Relaxed surfaces of Ta3C6Ti4AlGa (P2/m)

Miller indices refer to the conventional cell with roughly a = 5.4 Å, b = 3.1 Å, c = 21.4 Å, beta = 94.8°. A slab's termination, or an adsorbate's site, needn't be the most stable one. Unless it was free, the lattice is the bulk crystal's, which may come from another functional.

A (001) slab (2 Al, 12 C, 2 Ga, 6 Ta and 8 Ti atoms), relaxed in RPBE:
30
Lattice="3.1289 0 0 0 5.4199 0 0 0 34.4598" pbc="T T F"
Al 0 1.818 7.441
Ga 1.564 4.508 7.473
Ti 0 0.003 9.652
Ti 1.564 2.707 9.653
C 1.564 0.902 10.773
C 0 3.615 10.771
Ta 0 1.807 12.103
Ta 1.564 4.516 12.103
C 0 0 13.411
C 1.564 2.71 13.412
Ti 1.564 0.903 14.66
Ti 0 3.613 14.66
C 0 1.807 15.929
C 1.564 4.517 15.929
Ta 0 0 17.23
Ta 1.564 2.71 17.23
C 1.564 0.903 18.531
C 0 3.613 18.531
Ti 0 1.807 19.8
Ti 1.564 4.517 19.8
C 0 0 21.049
C 1.564 2.71 21.048
Ta 1.564 0.904 22.357
Ta 0 3.612 22.357
C 0 1.805 23.689
C 1.564 4.518 23.686
Ti 1.564 2.713 24.807
Ti 0 5.417 24.807
Ga 1.564 0.912 26.987
Al 0 3.602 27.019

A (001) slab with H added as an adsorbate (4 Al, 24 C, 4 Ga, 1 H, 12 Ta and 16 Ti atoms), relaxed in RPBE with the first 32 atoms held:
61
Lattice="-6.2578 0 0 -3.1289 -5.4199 0 0 0 34.4598" pbc="T T F"
Al -6.258 -3.602 6.191
Al -3.129 -3.602 6.191
Ga -4.693 -0.912 6.223
Ga -1.564 -0.912 6.223
Ti -6.258 -5.417 8.402
Ti -3.129 -5.417 8.402
Ti -7.822 -2.713 8.403
Ti -4.693 -2.713 8.403
C -7.822 -4.518 9.523
C -4.693 -4.518 9.523
C -6.258 -1.805 9.521
C -3.129 -1.805 9.521
Ta -6.258 -3.612 10.853
Ta -3.129 -3.612 10.853
Ta -4.693 -0.904 10.853
Ta -1.564 -0.904 10.853
C -4.693 -2.71 12.162
C -1.564 -2.71 12.162
C -3.129 0 12.161
C 0 0 12.161
Ti -7.822 -4.517 13.41
Ti -4.693 -4.517 13.41
Ti -6.258 -1.807 13.41
Ti -3.129 -1.807 13.41
C -6.258 -3.613 14.679
C -3.129 -3.613 14.679
C -4.693 -0.903 14.679
C -1.564 -0.903 14.679
Ta -4.693 -2.71 15.98
Ta -1.564 -2.71 15.98
Ta -3.129 0 15.98
Ta 0 0 15.98
C -7.823 -4.517 17.276
C -4.693 -4.517 17.275
C -6.258 -1.806 17.275
C -3.129 -1.807 17.273
Ti -6.258 -3.613 18.561
Ti -3.129 -3.615 18.557
Ti -4.695 -0.902 18.557
Ti -1.563 -0.902 18.556
C -4.693 -2.71 19.791
C -1.564 -2.71 19.791
C -3.129 0 19.791
C 0 0 19.789
Ta -7.823 -4.517 21.1
Ta -4.691 -4.517 21.1
Ta -6.257 -1.805 21.1
Ta -3.128 -1.807 21.084
C -6.257 -3.615 22.429
C -3.128 -3.62 22.439
C -4.699 -0.9 22.435
C -1.558 -0.9 22.435
Ti -4.681 -2.7 23.534
Ti -1.574 -2.701 23.535
Ti -3.129 -0.02 23.534
Ti -6.257 -0.002 23.597
Ga -7.674 -4.433 25.675
Ga -4.843 -4.423 25.672
Al -6.253 -1.95 25.71
Al -3.13 -1.837 25.825
H -3.124 -1.794 27.43

A (001) slab with H added as an adsorbate (4 Al, 24 C, 4 Ga, 1 H, 12 Ta and 16 Ti atoms), relaxed in RPBE with the first 32 atoms held:
61
Lattice="-6.2578 0 0 -3.1289 -5.4199 0 0 0 34.4598" pbc="T T F"
Al -6.258 -3.602 6.191
Al -3.129 -3.602 6.191
Ga -4.693 -0.912 6.223
Ga -1.564 -0.912 6.223
Ti -6.258 -5.417 8.402
Ti -3.129 -5.417 8.402
Ti -7.822 -2.713 8.403
Ti -4.693 -2.713 8.403
C -7.822 -4.518 9.523
C -4.693 -4.518 9.523
C -6.258 -1.805 9.521
C -3.129 -1.805 9.521
Ta -6.258 -3.612 10.853
Ta -3.129 -3.612 10.853
Ta -4.693 -0.904 10.853
Ta -1.564 -0.904 10.853
C -4.693 -2.71 12.162
C -1.564 -2.71 12.162
C -3.129 0 12.161
C 0 0 12.161
Ti -7.822 -4.517 13.41
Ti -4.693 -4.517 13.41
Ti -6.258 -1.807 13.41
Ti -3.129 -1.807 13.41
C -6.258 -3.613 14.679
C -3.129 -3.613 14.679
C -4.693 -0.903 14.679
C -1.564 -0.903 14.679
Ta -4.693 -2.71 15.98
Ta -1.564 -2.71 15.98
Ta -3.129 0 15.98
Ta 0 0 15.98
C -7.822 -4.517 17.273
C -4.693 -4.516 17.275
C -6.257 -1.807 17.275
C -3.129 -1.807 17.275
Ti -6.257 -3.613 18.557
Ti -3.13 -3.613 18.557
Ti -4.693 -0.905 18.557
Ti -1.564 -0.904 18.561
C -4.693 -2.71 19.789
C -1.564 -2.71 19.79
C -3.129 0 19.79
C 0 0 19.79
Ta -7.822 -4.516 21.085
Ta -4.693 -4.515 21.098
Ta -6.257 -1.808 21.098
Ta -3.13 -1.808 21.098
C -6.253 -3.611 22.438
C -3.134 -3.611 22.438
C -4.693 -0.91 22.435
C -1.564 -0.901 22.427
Ti -9.372 -5.415 23.532
Ti -6.273 -5.415 23.532
Ti -7.822 -2.718 23.533
Ti -4.693 -2.711 23.592
Ga -4.693 -4.736 25.675
Al -6.374 -1.741 25.709
Al -3.013 -1.741 25.709
Ga -7.822 -4.464 25.771
H -7.822 -4.516 27.35

A (001) slab with N added as an adsorbate (4 Al, 24 C, 4 Ga, 1 N, 12 Ta and 16 Ti atoms), relaxed in RPBE with the first 32 atoms held:
61
Lattice="-6.2578 0 0 -3.1289 -5.4199 0 0 0 34.4598" pbc="T T F"
Al -6.258 -3.602 6.191
Al -3.129 -3.602 6.191
Ga -4.693 -0.912 6.223
Ga -1.564 -0.912 6.223
Ti -6.258 -5.417 8.402
Ti -3.129 -5.417 8.402
Ti -7.822 -2.713 8.403
Ti -4.693 -2.713 8.403
C -7.822 -4.518 9.523
C -4.693 -4.518 9.523
C -6.258 -1.805 9.521
C -3.129 -1.805 9.521
Ta -6.258 -3.612 10.853
Ta -3.129 -3.612 10.853
Ta -4.693 -0.904 10.853
Ta -1.564 -0.904 10.853
C -4.693 -2.71 12.162
C -1.564 -2.71 12.162
C -3.129 0 12.161
C 0 0 12.161
Ti -7.822 -4.517 13.41
Ti -4.693 -4.517 13.41
Ti -6.258 -1.807 13.41
Ti -3.129 -1.807 13.41
C -6.258 -3.613 14.679
C -3.129 -3.613 14.679
C -4.693 -0.903 14.679
C -1.564 -0.903 14.679
Ta -4.693 -2.71 15.98
Ta -1.564 -2.71 15.98
Ta -3.129 0 15.98
Ta 0 0 15.98
C -7.822 -4.516 17.276
C -4.693 -4.517 17.276
C -6.258 -1.807 17.276
C -3.129 -1.807 17.276
Ti -6.257 -3.614 18.557
Ti -3.129 -3.614 18.557
Ti -4.693 -0.903 18.554
Ti -1.564 -0.903 18.557
C -4.693 -2.709 19.792
C -1.564 -2.71 19.791
C -6.257 0 19.792
C -3.13 0 19.792
Ta -7.822 -4.513 21.098
Ta -4.693 -4.516 21.11
Ta -6.26 -1.808 21.097
Ta -3.127 -1.808 21.097
C -6.262 -3.612 22.433
C -3.125 -3.612 22.433
C -4.693 -0.903 22.433
C -1.564 -0.906 22.432
Ti -4.693 -2.702 23.549
Ti -1.564 -2.704 23.585
Ti -6.25 -0.006 23.551
Ti -3.137 -0.006 23.551
Ga -4.693 -4.515 25.588
Ga -7.822 -4.576 25.715
Al -6.237 -1.809 25.748
Al -3.15 -1.809 25.748
N -1.564 -2.678 26.207
